Relaxed structures from a DFT study of these cases:
- an O vacancy near the interface of amorphous Al2O3 on amorphous In3GaZn2O8
- an O vacancy with added 2 H near the interface of amorphous Al2O3 on amorphous In3GaZn2O8

They can include metastable forms and reference structures, such as a clean host or a free molecule. Learned potentials proposed many of the starting structures, and made any amorphous part.

A periodic cell (Al52Ga10H2In30O157Zn20, charge +4), relaxed in r2SCAN:
271
Lattice="11 0 0 0 11 0 0 0 26.1985" pbc="T T T"
O 0.367 10.088 0.212
In 8.302 3.478 0.339
O 7.548 9.433 0.268
In 2.545 3.757 0.585
O 5.585 7.092 0.6
Zn 6.907 0.185 0.829
Zn 3.572 0.363 0.765
O 9.262 5.144 1.037
Ga 5.753 5.212 1.045
In 3.526 7.444 1.107
In 9.419 9.142 1.099
O 5.981 3.177 1.164
O 1.381 7.74 1.212
O 3.864 5.207 1.407
In 0.115 6.05 1.414
Zn 0.061 2.518 1.568
O 9.205 2.252 1.736
O 3.293 9.689 1.731
O 3.307 2.075 1.895
Zn 1.354 9.728 1.951
O 1.049 4.039 2.295
O 9.448 7.497 2.421
O 5.851 0.112 2.476
O 0.862 0.836 2.522
O 8.848 10.551 2.581
Zn 8.459 5.749 2.687
In 5.324 2.131 2.8
O 6.539 5.611 2.776
O 4.036 7.266 3.193
Ga 2.324 1.582 3.414
Zn 4.096 5.189 3.37
Ga 10.334 0.179 3.456
Zn 8.904 2.795 3.527
In 4.338 9.54 3.525
O 0.217 9.488 3.615
O 0.571 6.551 3.701
O 7.183 2.028 3.918
O 9.487 4.554 4.11
Ga 10.186 7.78 4.108
In 7.295 10.748 4.139
O 4.691 3.551 4.232
Zn 2.354 7.165 4.241
O 3.566 0.455 4.254
O 6.154 8.992 4.296
In 0.65 4.475 4.351
In 6.334 6.93 4.514
O 10.063 1.549 4.621
O 1.762 2.609 4.849
O 2.629 5.333 4.837
O 8.498 7.166 5.011
O 2.975 8.778 5.165
Zn 1.184 9.505 5.308
In 6.396 2.915 5.615
O 8.833 10.247 5.607
O 6.8 5.03 5.69
O 10.809 8.164 5.912
Zn 4.338 0.564 5.996
O 6.381 0.586 5.977
In 3.272 3.822 5.991
In 8.896 5.125 6.064
O 5.218 7.056 6.345
Zn 1.229 1.532 6.432
In 9.176 1.113 6.486
O 0.099 4.805 6.591
O 4.626 2.403 6.652
O 8.21 3.05 6.804
In 8.798 8.48 6.76
O 1.349 10.65 6.801
Zn 0.36 6.671 7.064
In 3.876 8.395 7.059
Zn 5.822 5.517 7.295
O 10.732 1.766 7.609
O 2.183 2.9 7.572
O 4.308 10.438 7.648
O 9.305 6.554 7.661
O 1.772 7.873 7.83
O 7.158 8.939 7.967
In 6.406 10.929 7.983
O 4.161 4.755 8.08
Ga 0.899 9.576 8.175
O 8.298 0.717 8.442
In 0.348 3.519 8.432
In 3.975 2.622 8.659
O 10.147 9.364 8.839
In 7.793 2.875 8.893
O 6.833 4.872 8.943
O 5.911 1.827 9.034
O 4.324 8.18 9.244
Zn 8.591 5.729 9.254
O 9.575 4.019 9.628
Zn 2.334 7.672 9.717
In 6.475 8.26 9.761
O 1.815 9.768 9.803
In 3.922 10.277 9.861
O 3.151 1.244 10.041
In 4.83 5.251 9.979
In 9.133 0.077 10.199
O 1.527 3.694 10.261
Ga 10.095 8.207 10.31
O 6.024 10.27 10.346
O 0.49 7.065 10.434
O 8.442 7.363 10.377
O 10.698 1.329 10.476
Zn 1.367 0.507 10.583
O 4.472 3.391 10.82
Zn 5.961 1.875 10.981
O 7.99 1.955 10.979
O 3.143 6.343 10.952
O 5.967 6.584 11.06
Ga 2.801 2.764 11.409
In 1.273 5.413 11.357
In 9.823 2.871 11.525
O 9.87 9.541 11.641
Zn 7.656 6.904 12.132
In 4.447 7.571 12.143
O 3.657 9.554 12.053
O 1.863 1.416 12.289
O 10.784 4.399 12.618
O 5.261 1.286 12.658
O 8.09 4.931 12.715
O 6.241 8.536 12.699
Zn 5.543 10.379 12.657
O 2.509 4.181 12.827
H 9.056 5.021 12.878
O 9.878 1.441 13.4
Ga 9.954 8.898 13.4
H 8.036 2.333 13.543
O 8.646 7.62 13.619
In 2.364 9.182 13.642
Ga 0.719 1.185 13.674
Al 1.033 4.037 13.835
O 0.559 8.017 13.829
O 3.475 7.23 13.938
O 5.428 4.083 13.961
Al 7.14 4.465 14.127
Zn 3.711 5.172 14.056
Ga 5.559 2.21 14.151
O 7.561 2.657 14.335
O 1.203 10.675 14.534
In 7.071 8.611 14.613
O 6.31 10.531 14.62
O 0.993 2.617 14.772
O 1.25 5.351 14.898
O 9.414 9.864 14.932
Al 0.651 6.947 15.276
In 9.165 0.977 15.351
O 7.258 5.665 15.391
O 3.127 9.321 15.602
O 5.208 1.686 15.879
O 5.61 7.656 15.933
O 3.991 5.75 15.952
Al 3.646 7.612 15.955
O 10.099 7.172 16.098
Al 6.049 0.117 16.248
Al 1.857 10.402 16.277
O 2.893 3.483 16.379
Al 5.695 5.811 16.45
O 1.938 7.07 16.447
Al 9.783 8.932 16.438
Al 1.236 2.567 16.601
Al 2.215 5.167 16.611
Al 8.482 6.458 16.565
O 10.355 2.006 16.703
O 8.055 8.317 16.687
O 7.753 0.332 16.778
O 2.048 1.028 16.856
Al 4.415 2.891 17.021
O 0.313 9.659 16.965
O 0.535 4.206 17.173
O 5.698 4.159 17.249
O 5.44 9.87 17.348
O 8.821 4.964 17.4
Al 9.814 3.494 17.529
Al 6.405 8.297 17.52
O 6.801 6.412 17.842
O 8.013 2.718 17.858
O 4.004 7.722 17.915
Al 7.259 4.254 18.136
O 2.592 10.145 18.172
Al 7.881 1.085 18.411
O 2.52 5.267 18.386
Al 4.113 9.394 18.44
O 4.191 1.93 18.45
Al 2.504 1.027 18.739
Al 0.852 9.543 18.714
O 1.386 2.482 18.779
Al 2.74 6.907 18.917
Al 1.142 4.316 19.097
O 6.435 0.485 19.209
O 1.346 7.927 19.195
O 6.773 8.5 19.243
O 10.106 3.384 19.305
O 10.146 9.011 19.25
O 9.331 0.748 19.359
O 0.017 5.651 19.493
O 0.818 0.142 19.568
Al 10.864 1.764 19.591
Al 7.213 6.767 19.698
O 7.484 4.699 19.841
Al 10.688 7.357 19.931
Al 5.04 1.46 19.988
O 8.924 6.754 19.972
Al 9.421 4.968 20.061
O 4.524 9.316 20.189
Al 9.47 10.24 20.303
O 3.347 0.778 20.4
Al 6.36 9.921 20.385
O 3.448 6.722 20.524
O 5.921 6.338 20.832
O 5.894 2.78 20.932
O 1.871 4.227 20.86
O 7.968 10.125 21.117
O 0.434 1.845 21.297
Al 6.076 4.589 21.322
Al 4.816 7.695 21.329
O 5.547 0.308 21.443
Al 0.943 0.136 21.516
Al 2.939 5.442 21.613
O 2.045 9.761 21.558
Al 3.762 10.39 21.556
O 0.118 7.375 21.65
O 9.75 4.651 21.758
O 10.41 10.33 21.761
O 6.179 8.709 21.973
Al 1.39 3.043 22.089
O 4.355 4.52 22.184
Al 6.442 1.646 22.286
Al 1.684 8.108 22.413
Al 0.139 5.725 22.591
O 3.627 8.27 22.582
O 8.13 2.123 22.681
Al 7.564 9.463 22.714
O 7.146 4.753 22.807
O 1.922 6.277 22.773
Al 8.7 3.849 22.93
O 2.78 2.347 22.976
O 0.693 4.03 23.305
O 3.947 10.855 23.354
O 0.999 0.369 23.451
Al 4.13 3.357 23.512
O 9.001 8.82 23.521
Al 10.463 9.943 23.475
O 7.036 10.972 23.642
O 5.574 2.332 23.687
Al 2.627 0.836 23.91
O 0.748 8.747 23.892
O 10.117 5.888 24.023
O 5.029 6.404 24.001
Al 6.557 5.695 24.224
Al 4.138 7.851 24.213
Al 8.384 1.241 24.253
Al 5.384 10.733 24.398
Al 9.308 7.326 24.513
O 9.805 0.258 24.588
O 9.277 3.42 24.566
O 7.587 7.027 24.849
O 5.392 9.024 24.823
Al 10.973 4.051 24.904
O 4.004 3.371 25.286
Al 0.475 0.674 25.381
O 2.824 8.009 25.362
O 2.296 0.717 25.59
Al 5.676 2.568 25.605
O 6.571 4.531 25.558
O 7.438 1.726 25.676
Al 1.034 8.4 25.661
O 0.371 2.429 25.814
Al 6.569 8.142 25.824
O 5.166 0.727 25.855
O 10.274 7.782 25.909
O 1.039 5.008 25.971

A periodic cell (Al52Ga10H2In30O157Zn20, charge +4), relaxed in r2SCAN:
271
Lattice="11 0 0 0 11 0 0 0 26.1985" pbc="T T T"
O 0.358 10.094 0.214
In 8.301 3.48 0.319
O 7.527 9.427 0.27
In 2.533 3.754 0.576
O 5.576 7.086 0.611
Zn 6.881 0.18 0.829
Zn 3.556 0.367 0.771
Ga 5.738 5.203 1.047
O 9.258 5.151 1.027
In 3.518 7.442 1.119
In 9.402 9.147 1.098
O 5.962 3.173 1.163
O 1.372 7.745 1.223
O 3.849 5.2 1.417
In 0.107 6.057 1.411
Zn 0.047 2.53 1.559
O 9.191 2.262 1.735
O 3.281 9.691 1.743
O 3.292 2.077 1.908
Zn 1.34 9.734 1.951
O 1.037 4.05 2.294
O 9.436 7.507 2.43
O 5.828 0.121 2.482
O 0.851 0.851 2.521
O 8.826 10.558 2.575
Zn 8.447 5.758 2.668
In 5.312 2.141 2.806
O 6.532 5.598 2.774
O 4.038 7.25 3.21
Ga 10.317 0.198 3.433
Ga 2.309 1.591 3.429
Zn 4.06 5.162 3.38
Zn 8.869 2.813 3.518
In 4.313 9.552 3.543
O 0.198 9.505 3.617
O 0.559 6.564 3.722
O 7.162 2.038 3.938
O 9.467 4.568 4.098
Ga 10.171 7.796 4.117
In 7.272 10.754 4.135
O 3.53 0.454 4.286
O 4.657 3.53 4.256
In 0.633 4.478 4.34
Zn 2.349 7.158 4.253
O 6.136 8.997 4.292
In 6.295 6.931 4.488
O 10.035 1.56 4.604
O 1.734 2.612 4.868
O 2.613 5.326 4.858
O 8.474 7.181 5.02
O 2.966 8.767 5.175
Zn 1.183 9.519 5.295
In 6.358 2.914 5.642
O 8.786 10.243 5.614
O 6.753 5.034 5.685
O 10.793 8.199 5.927
Zn 4.301 0.593 6.033
O 6.344 0.595 5.979
In 3.242 3.822 6.037
In 8.846 5.16 6.035
O 5.239 7.086 6.353
In 9.145 1.131 6.452
Zn 1.25 1.519 6.462
O 0.069 4.836 6.548
O 4.596 2.422 6.722
O 8.209 3.081 6.799
In 8.76 8.486 6.777
O 1.403 10.645 6.798
Zn 0.348 6.704 7.054
In 3.889 8.389 7.07
Zn 5.792 5.532 7.304
O 10.716 1.704 7.621
O 2.146 2.899 7.611
O 9.314 6.562 7.653
O 4.304 10.41 7.651
O 1.81 7.872 7.85
In 6.414 10.927 7.978
O 4.143 4.806 8.138
O 7.192 8.946 8.092
Ga 0.952 9.582 8.175
In 0.201 3.561 8.294
O 8.315 0.723 8.4
In 3.941 2.685 8.769
In 7.76 2.891 8.896
O 6.838 4.922 8.938
O 10.209 9.378 8.858
O 5.918 1.845 9.003
Zn 8.61 5.743 9.249
O 4.394 8.181 9.354
O 9.503 3.992 9.644
Zn 2.377 7.644 9.734
O 1.822 9.815 9.814
In 3.921 10.25 9.835
In 9.415 0.165 10.039
In 4.928 5.283 10.023
In 6.574 8.374 9.967
O 1.452 3.798 10.057
O 3.303 1.23 10.2
Ga 10.185 8.21 10.347
O 5.998 10.422 10.304
O 8.528 7.359 10.414
O 10.872 1.525 10.53
H 1.069 3.011 10.491
O 0.565 7.035 10.462
Zn 1.486 0.548 10.699
O 4.541 3.429 10.795
Zn 6.135 1.412 10.911
O 8.057 1.79 10.916
O 3.208 6.332 10.986
O 6.061 6.587 11.179
In 1.399 5.374 11.407
O 9.994 9.592 11.613
In 9.664 2.837 11.717
Ga 3.459 2.421 11.898
Zn 7.79 6.697 12.128
O 3.579 9.584 12.094
In 4.484 7.615 12.16
O 2.002 1.377 12.41
O 10.954 4.314 12.576
O 6.191 8.758 12.61
O 5.051 1.457 12.674
O 8.304 4.806 12.798
O 2.688 4.057 12.873
Zn 5.235 10.462 12.891
H 9.25 4.975 13.007
O 9.958 1.416 13.352
Ga 9.934 8.947 13.367
O 8.601 7.667 13.543
Ga 0.75 1.145 13.719
In 2.293 9.108 13.661
Al 1.171 3.967 13.832
O 0.499 7.975 13.808
O 5.532 4.113 13.932
O 3.483 7.217 13.92
Zn 3.832 5.167 14.054
Ga 5.741 2.239 14.228
Al 7.268 4.363 14.212
O 7.568 2.63 14.501
In 7.055 8.684 14.539
O 1.158 10.61 14.554
O 6.211 10.608 14.625
O 1.025 2.581 14.794
O 1.255 5.329 14.858
O 9.332 9.914 14.865
In 8.998 1.154 15.236
Al 0.614 6.908 15.258
O 7.293 5.685 15.374
O 3.113 9.31 15.596
O 5.15 1.695 15.899
O 4.002 5.756 15.946
O 5.61 7.682 15.888
Al 3.639 7.608 15.954
O 10.067 7.193 16.062
Al 5.998 0.151 16.289
Al 1.833 10.384 16.285
O 2.871 3.488 16.387
Al 5.718 5.824 16.409
O 1.917 7.056 16.412
Al 9.748 8.981 16.359
O 10.299 2.033 16.648
Al 1.202 2.56 16.616
Al 2.204 5.165 16.595
Al 8.468 6.483 16.569
O 8.037 8.356 16.649
O 7.715 0.341 16.756
O 2.017 1.016 16.859
Al 4.396 2.913 17.024
O 0.276 9.652 16.96
O 0.513 4.217 17.166
O 5.693 4.178 17.236
O 5.404 9.872 17.348
O 8.805 4.98 17.411
Al 9.789 3.499 17.517
Al 6.404 8.323 17.49
O 6.797 6.446 17.816
O 7.997 2.722 17.871
O 3.979 7.717 17.899
Al 7.245 4.254 18.131
O 2.565 10.134 18.168
Al 7.872 1.079 18.387
O 2.497 5.27 18.374
Al 4.087 9.383 18.438
O 4.167 1.947 18.453
Al 2.481 1.024 18.73
Al 0.816 9.541 18.707
O 1.357 2.481 18.759
Al 2.717 6.906 18.908
Al 1.115 4.321 19.082
O 6.42 0.491 19.198
O 1.325 7.926 19.185
O 6.758 8.517 19.225
O 10.093 3.391 19.298
O 10.133 9.016 19.281
O 9.313 0.75 19.356
O 0 5.657 19.503
O 0.801 0.143 19.567
Al 10.843 1.767 19.588
Al 7.194 6.784 19.681
O 7.458 4.71 19.834
Al 10.668 7.363 19.934
Al 5.023 1.466 19.977
O 8.903 6.76 19.971
Al 9.4 4.974 20.055
O 4.504 9.317 20.187
Al 9.452 10.25 20.31
O 3.33 0.779 20.392
Al 6.345 9.929 20.374
O 3.43 6.726 20.513
O 1.859 4.223 20.846
O 5.904 6.35 20.82
O 5.877 2.788 20.924
O 7.949 10.131 21.12
O 0.422 1.849 21.292
Al 6.063 4.601 21.308
Al 4.794 7.701 21.319
O 5.53 0.315 21.438
Al 0.927 0.139 21.511
Al 2.923 5.442 21.598
O 2.033 9.765 21.564
Al 3.747 10.4 21.55
O 0.101 7.382 21.654
O 9.724 4.657 21.758
O 10.39 10.345 21.77
O 6.159 8.709 21.968
Al 1.38 3.045 22.081
O 4.342 4.528 22.177
Al 6.418 1.66 22.274
Al 1.671 8.108 22.413
Al 0.126 5.727 22.58
O 3.611 8.258 22.586
O 8.11 2.11 22.691
Al 7.549 9.451 22.708
O 7.127 4.75 22.8
O 1.909 6.274 22.761
Al 8.68 3.838 22.924
O 2.77 2.351 22.971
O 0.68 4.033 23.294
O 3.931 10.854 23.353
O 0.984 0.376 23.458
Al 4.118 3.366 23.507
O 8.989 8.816 23.519
Al 10.451 9.942 23.477
O 5.559 2.334 23.684
O 7.018 10.947 23.652
Al 2.615 0.843 23.91
O 0.739 8.749 23.896
O 10.136 5.902 24.032
O 5.014 6.39 24.024
Al 8.344 1.196 24.248
Al 6.547 5.687 24.223
Al 4.12 7.836 24.215
Al 5.363 10.719 24.399
Al 9.302 7.326 24.515
O 9.787 0.252 24.594
O 9.265 3.461 24.563
O 7.578 7.021 24.848
O 5.371 9.012 24.827
Al 10.958 4.084 24.891
O 3.993 3.372 25.283
Al 0.461 0.686 25.375
O 2.811 8.002 25.372
O 2.284 0.732 25.593
Al 5.664 2.566 25.601
O 6.562 4.525 25.559
O 7.425 1.723 25.672
Al 1.024 8.404 25.664
O 0.352 2.443 25.807
Al 6.554 8.132 25.823
O 5.152 0.722 25.854
O 10.262 7.787 25.915
O 1.036 5.018 25.97

A periodic cell (Al52Ga10H2In30O157Zn20, charge +4), relaxed in HSE06:
271
Lattice="11 0 0 0 11 0 0 0 26.1985" pbc="T T T"
O 0.321 9.998 0.214
O 7.53 9.432 0.272
In 8.235 3.481 0.437
O 5.525 7.129 0.609
In 2.573 3.734 0.663
Zn 6.919 0.198 0.812
Zn 3.595 0.316 0.777
O 9.231 5.116 1.093
Ga 5.739 5.255 1.056
In 3.471 7.431 1.111
In 9.38 9.06 1.089
O 5.984 3.179 1.169
O 1.322 7.655 1.174
O 3.862 5.197 1.423
In 0.098 5.96 1.441
Zn 0.064 2.418 1.629
O 9.198 2.234 1.751
O 3.268 9.643 1.752
O 3.306 2.026 1.917
Zn 1.329 9.666 1.952
O 1.041 3.98 2.311
O 9.47 7.458 2.417
O 5.859 0.117 2.46
O 0.862 0.76 2.558
O 8.858 10.479 2.586
In 5.342 2.118 2.801
O 6.521 5.637 2.782
Zn 8.458 5.726 2.758
O 3.969 7.238 3.178
Ga 2.335 1.505 3.438
Zn 4.11 5.171 3.398
Ga 10.326 0.083 3.496
Zn 8.915 2.728 3.564
O 0.237 9.418 3.634
In 4.296 9.465 3.552
O 0.565 6.478 3.699
O 7.176 1.995 3.938
O 9.495 4.497 4.141
Ga 10.203 7.729 4.109
In 7.279 10.707 4.131
O 4.7 3.512 4.231
O 3.559 0.375 4.278
Zn 2.338 7.098 4.277
O 6.138 8.953 4.251
In 0.652 4.421 4.383
O 10.063 1.475 4.628
In 6.364 6.909 4.557
O 1.766 2.554 4.85
O 2.628 5.266 4.856
O 8.505 7.119 4.99
O 2.971 8.705 5.2
Zn 1.187 9.437 5.351
In 6.403 2.878 5.632
O 8.835 10.194 5.578
O 6.822 4.988 5.702
O 10.802 8.098 5.913
Zn 4.377 0.521 6.006
O 6.408 0.537 5.993
In 3.265 3.754 5.998
In 8.913 5.053 6.096
O 5.225 7.014 6.343
In 9.164 1.058 6.484
Zn 1.232 1.491 6.458
O 0.102 4.752 6.61
O 4.639 2.372 6.652
In 8.796 8.43 6.74
O 8.208 3 6.809
O 1.321 10.607 6.819
Zn 0.349 6.621 7.095
In 3.892 8.343 7.082
Zn 5.839 5.474 7.311
O 10.713 1.746 7.589
O 2.2 2.85 7.587
O 9.294 6.51 7.649
O 4.328 10.377 7.632
O 1.773 7.834 7.848
O 7.18 8.881 7.955
In 6.421 10.88 8.01
O 4.194 4.715 8.115
Ga 0.926 9.536 8.206
O 8.317 0.656 8.417
In 0.364 3.43 8.496
In 4.01 2.604 8.673
In 7.821 2.838 8.9
O 10.182 9.341 8.877
O 5.941 1.805 9.031
O 6.859 4.844 8.959
O 4.335 8.14 9.236
Zn 8.625 5.689 9.275
O 9.599 3.976 9.649
Zn 2.356 7.647 9.736
In 6.499 8.231 9.759
O 1.849 9.759 9.814
In 3.942 10.246 9.841
O 3.212 1.215 10.036
In 4.866 5.222 10.01
In 9.247 0.078 10.137
O 1.626 3.689 10.24
O 6.021 10.229 10.25
Ga 10.111 8.184 10.347
O 8.466 7.331 10.398
O 10.764 1.37 10.453
O 0.511 7.046 10.466
Zn 1.426 0.521 10.597
O 4.519 3.369 10.837
O 8.037 1.882 10.904
Zn 6.013 1.814 10.997
O 3.172 6.323 10.972
O 5.98 6.59 11.068
In 1.295 5.376 11.335
Ga 2.858 2.764 11.432
In 9.775 2.792 11.623
O 9.894 9.541 11.64
O 3.646 9.531 12.086
Zn 7.683 6.847 12.156
In 4.455 7.565 12.153
O 1.947 1.41 12.299
O 10.817 4.369 12.591
O 5.349 1.292 12.707
O 6.21 8.555 12.716
O 2.532 4.204 12.837
O 8.142 4.929 12.788
Zn 5.466 10.387 12.768
H 9.112 4.99 12.906
O 9.991 1.418 13.337
Ga 9.94 8.946 13.409
O 8.635 7.662 13.633
Ga 0.791 1.179 13.673
In 2.373 9.148 13.676
Al 1.052 4.056 13.824
O 0.542 8.047 13.878
O 5.503 4.094 13.991
Zn 3.801 5.128 14.043
O 3.492 7.218 13.96
Ga 5.765 2.202 14.203
Al 7.242 4.37 14.214
O 7.589 2.664 14.541
O 1.265 10.678 14.542
In 7.052 8.608 14.609
O 1.047 2.629 14.749
O 6.279 10.501 14.678
O 1.2 5.343 14.932
O 9.396 9.944 14.908
In 9.007 1.168 15.194
Al 0.643 6.955 15.296
O 7.301 5.651 15.439
O 3.109 9.292 15.647
O 5.185 1.66 15.899
O 3.99 5.733 15.967
Al 3.642 7.589 15.962
O 5.609 7.633 15.953
O 10.102 7.204 16.142
Al 6.047 0.124 16.289
Al 1.842 10.407 16.278
O 2.881 3.474 16.42
Al 5.706 5.793 16.428
Al 9.759 8.999 16.381
Al 1.209 2.565 16.55
O 1.932 7.04 16.477
O 10.316 2.059 16.609
Al 2.241 5.161 16.61
Al 8.48 6.484 16.573
O 8.047 8.333 16.686
O 7.753 0.384 16.766
O 2.003 1.032 16.888
Al 4.421 2.871 17.012
O 0.297 9.665 16.972
O 0.539 4.197 17.22
O 5.693 4.157 17.257
O 5.438 9.859 17.373
Al 9.787 3.47 17.524
O 8.878 5.024 17.485
Al 6.401 8.294 17.521
O 8.036 2.779 17.898
O 6.803 6.396 17.86
O 3.978 7.72 17.936
Al 7.245 4.309 18.128
O 2.576 10.157 18.199
H 10.802 5.817 18.313
Al 7.881 1.123 18.383
O 2.495 5.272 18.415
Al 4.096 9.392 18.433
O 4.187 1.944 18.467
Al 2.518 1.032 18.74
Al 0.828 9.569 18.709
O 1.4 2.458 18.846
Al 2.704 6.926 18.92
Al 1.186 4.23 19.093
O 6.439 0.523 19.191
O 1.284 7.935 19.191
O 6.756 8.493 19.25
O 10.165 3.429 19.304
O 10.975 5.731 19.264
O 10.108 9.063 19.276
O 9.324 0.813 19.361
O 0.783 0.137 19.602
Al 10.87 1.772 19.625
Al 7.183 6.776 19.714
O 7.461 4.717 19.849
Al 5.051 1.492 20.006
Al 9.315 4.934 20.03
O 8.919 6.743 19.968
Al 10.615 7.471 19.968
O 4.505 9.334 20.186
Al 9.457 10.317 20.308
O 3.332 0.81 20.409
Al 6.342 9.951 20.363
O 3.388 6.748 20.545
O 5.884 6.343 20.841
O 1.747 4.309 20.895
O 5.888 2.805 20.974
O 7.949 10.162 21.094
O 0.424 1.844 21.328
Al 4.79 7.723 21.326
O 5.544 0.341 21.419
Al 6.046 4.598 21.376
Al 0.937 0.128 21.534
Al 3.761 10.438 21.534
O 0.127 7.326 21.622
O 2.049 9.76 21.565
O 9.814 4.638 21.662
Al 2.894 5.481 21.653
O 10.393 10.335 21.767
O 6.154 8.742 21.958
Al 1.331 3.068 22.119
O 4.297 4.532 22.202
Al 6.486 1.656 22.343
Al 1.679 8.113 22.428
Al 0.085 5.716 22.607
O 3.597 8.237 22.599
O 8.143 2.281 22.72
Al 7.514 9.546 22.699
O 7.14 4.839 22.834
O 1.859 6.267 22.837
O 2.718 2.389 23.026
Al 8.783 4.094 23.029
O 3.942 10.889 23.32
O 0.595 4.021 23.355
O 0.997 0.353 23.453
Al 4.1 3.371 23.542
O 8.932 8.857 23.5
Al 10.403 9.948 23.475
O 6.984 0.057 23.576
O 5.55 2.371 23.701
O 9.748 5.843 23.792
Al 2.616 0.833 23.912
O 0.687 8.732 23.869
O 4.96 6.394 24.047
Al 4.104 7.862 24.235
Al 8.537 1.501 24.293
Al 6.503 5.731 24.256
Al 5.376 10.773 24.37
Al 9.192 7.34 24.455
O 9.804 0.287 24.581
O 9.315 3.327 24.633
O 5.348 9.062 24.817
O 7.498 7.081 24.863
Al 0.048 3.776 24.997
O 3.978 3.356 25.318
Al 0.499 0.545 25.392
O 2.774 7.999 25.361
O 2.312 0.573 25.58
Al 5.665 2.564 25.608
O 6.564 4.576 25.593
Al 0.975 8.342 25.643
O 7.436 1.762 25.673
O 5.167 0.735 25.847
O 10.219 7.715 25.825
Al 6.504 8.184 25.839
O 0.418 2.265 25.875
O 0.991 4.881 25.99
